Relaxed crystal structures

RbAl(SO4)2 (P-3m1), relaxed in r2SCAN0:
{"group": "P-3m1", "cell": {"a": 4.961, "c": 7.989}, "sites": [["Rb", "1a", 0, 0, 0], ["Al", "1b", 0, 0, 0.5], ["S", "2d", "1/3", "2/3", 0.2984], ["O", "2d", "1/3", "2/3", 0.1188], ["O", "6i", 0.1732, 0.8268, 0.3602]]}

RbAlF4 (P4/mbm), relaxed in r2SCAN0:
{"group": "P4/mbm", "cell": {"a": 5.077, "c": 6.26}, "sites": [["Rb", "2c", 0, 0.5, 0.5], ["Al", "2a", 0, 0, 0], ["F", "4e", 0, 0, 0.2796], ["F", "4g", 0.294, 0.206, 0]]}

RbBe2AlF8 (P-3), relaxed in r2SCAN0:
{"group": "P-3", "cell": {"a": 4.751, "c": 8.134}, "sites": [["Rb", "1a", 0, 0, 0], ["Al", "1b", 0, 0, 0.5], ["Be", "2d", "1/3", "2/3", 0.3004], ["F", "2d", "1/3", "2/3", 0.119], ["F", "6g", 0.2653, 0.3323, 0.3706]]}

Rb2LiAlF6 (P-3m1), relaxed in r2SCAN0:
{"group": "P-3m1", "cell": {"a": 5.835, "c": 4.869}, "sites": [["Rb", "2d", "1/3", "2/3", 0.7313], ["Li", "1b", 0, 0, 0.5], ["Al", "1a", 0, 0, 0], ["F", "6i", 0.1416, 0.8584, 0.2229]]}

RbCaAlF6 (F-43m), relaxed in r2SCAN0:
{"group": "F-43m", "cell": {"a": 8.125}, "sites": [["Rb", "4c", 0.25, 0.25, 0.25], ["Ca", "4b", 0.5, 0.5, 0.5], ["Al", "4a", 0, 0, 0], ["F", "24f", 0.2225, 0, 0]]}

Rb2LiAlF6 (P4/mmm), relaxed in r2SCAN0:
{"group": "P4/mmm", "cell": {"a": 5.979, "c": 3.766}, "sites": [["Rb", "2e", 0, 0.5, 0.5], ["Al", "1a", 0, 0, 0], ["Li", "1c", 0.5, 0.5, 0], ["F", "1b", 0, 0, 0.5], ["F", "1d", 0.5, 0.5, 0.5], ["F", "4j", 0.21, 0.21, 0]]}

Rb2LiAlF6 (P4/mmm), relaxed in r2SCAN0:
{"group": "P4/mmm", "cell": {"a": 3.785, "c": 9.47}, "sites": [["Rb", "2h", 0.5, 0.5, 0.2923], ["Al", "1a", 0, 0, 0], ["Li", "1b", 0, 0, 0.5], ["F", "2f", 0, 0.5, 0], ["F", "2e", 0, 0.5, 0.5], ["F", "2g", 0, 0, 0.1822]]}
